PtAl2In2Ga (P-4m2)

This crystal was modelled from PtAl4Si (P4/mmm; itself a constructed crystal) by replacing Si by Ga, then replacing 50% of the Al by In in an ordered pattern.

Method
Structure relaxed by r2SCAN in our DFT code. Relaxed separately: the hybrid HSE06 (our DFT code), PBEsol (our DFT code) and the machine-learned potential PET-OMat-S.

Computing times, on virtual CPUs of a shared AMD EPYC server
Method | k-points | One run
r2SCAN (our DFT code) | 9×9×6 | 74 s on 1 CPU
r2SCAN (VASP) | 9×9×6 | not given
PBEsol (our DFT code) | 9×9×6 | 46 s on 1 CPU
r2SCAN+SOC (our DFT code) | 9×9×6 | 2.2 min on 1 CPU
HSE06 (our DFT code) | 7×7×5 | 79 s on 4 CPUs
PET-OMat-S | n/a | under 1 s on 1 CPU
One run is the wall time to compute the 6-atom cell from scratch, at fixed geometry with those k-points, plus any analysis of its bands, orbitals and charges, which differs between methods.

HSE06 tends to make a metal's bands too wide and its moments too large, so a GGA is often nearer to measurement. The density of states is a broadened average over interpolated bands, and can be 20% or more from the value at the Fermi level itself.

Structure
The crystal is tetragonal (P-4m2). Its primitive cell in extended XYZ format, in Å:
6
Lattice="0 -4.3987 0 4.3987 0 0 0 0 6.3174" pbc="T T T"
In 0 -2.199 1.608
In 2.199 0 4.709
Al 0 -2.199 4.951
Al 2.199 0 1.366
Ga 2.199 -2.199 3.159
Pt 0 0 0

Stability
At 0 K, PBEsol finds no imaginary vibration at the zone centre.

Properties
Property | Method and value
Formation energy (eV/atom) | r2SCAN gives −0.356, HSE06 gives −0.369, PBEsol gives −0.291, PET-OMat-S gives −0.287
Volume per atom (Å³) | r2SCAN gives 20.37, HSE06 gives 20.44, PBEsol gives 20.19, PET-OMat-S gives 20.86
Bulk modulus (GPa) | r2SCAN gives 84, HSE06 gives 83, PBEsol gives 81, PET-OMat-S gives 76
Density of states at E_F (states/eV per atom) | r2SCAN gives 0.27, HSE06 gives 0.25, PBEsol gives 0.29
Shear modulus (GPa) | r2SCAN gives 26, PBEsol gives 22, PET-OMat-S gives 26
Debye temperature from elasticity (K) | r2SCAN gives 230, PBEsol gives 211, PET-OMat-S gives 228

It has no band gap in r2SCAN. It has none in HSE06 either. With 12×12×8 k-points in place of 9×9×6, r2SCAN gives a shear modulus of 30 GPa and a Debye temperature from elasticity of 247 K.